Relaxed surfaces of Al7Ga2 (R-3m)

Miller indices refer to the conventional cell with roughly a = 2.8 Å, c = 62.9 Å. A slab's termination, or an adsorbate's site, needn't be the most stable one. Unless it was free, the lattice is the bulk crystal's, which may come from another functional.

A (0001) slab with OH added as an adsorbate (Al21Ga6HO), relaxed in RPBE with the first 21 atoms held:
29
Lattice="0 5.0291 0 -4.3553 2.5145 0 0 0 32.5923" pbc="T T F"
Ga 0 0 5.679
Ga -1.452 2.515 5.679
Ga -2.904 5.029 5.679
Al -1.452 0.838 8.099
Al -2.904 3.353 8.099
Al 0 3.353 8.099
Al -2.904 1.676 10.413
Al 0 1.676 10.413
Al -1.452 4.191 10.413
Al 0 0 12.728
Al -1.452 2.515 12.728
Al -2.904 5.029 12.728
Al -1.452 0.838 15.046
Al -2.904 3.353 15.046
Al 0 3.353 15.046
Al -2.904 1.676 17.364
Al 0 1.676 17.364
Al -1.452 4.191 17.364
Al 0 0 19.68
Al -1.452 2.515 19.68
Al -2.904 5.029 19.68
Al -1.439 0.84 22.057
Al -2.907 3.355 22.052
Al -4.351 5.855 22.057
Ga -2.914 1.687 24.415
Ga -1.466 4.195 24.415
Ga -0.016 1.685 25.353
O -0.229 1.809 27.187
H -3.868 3.909 27.698

A (0001) slab with OH added as an adsorbate (Al21Ga6HO), relaxed in RPBE with the first 21 atoms held:
29
Lattice="0 5.0291 0 -4.3553 2.5145 0 0 0 32.5923" pbc="T T F"
Ga 0 0 5.679
Ga -1.452 2.515 5.679
Ga -2.904 5.029 5.679
Al -1.452 0.838 8.099
Al -2.904 3.353 8.099
Al 0 3.353 8.099
Al -2.904 1.676 10.413
Al 0 1.676 10.413
Al -1.452 4.191 10.413
Al 0 0 12.728
Al -1.452 2.515 12.728
Al -2.904 5.029 12.728
Al -1.452 0.838 15.046
Al -2.904 3.353 15.046
Al 0 3.353 15.046
Al -2.904 1.676 17.364
Al 0 1.676 17.364
Al -1.452 4.191 17.364
Al 0 0 19.68
Al -1.452 2.515 19.68
Al -2.904 5.029 19.68
Al -2.88 3.332 21.993
Al -0.006 3.383 21.993
Al -1.493 5.843 22.239
Ga -4.142 4.312 24.251
Ga -2.712 1.827 24.797
Ga -1.222 4.275 24.792
O -2.046 5.515 26.323
H -1.35 0.887 26.878
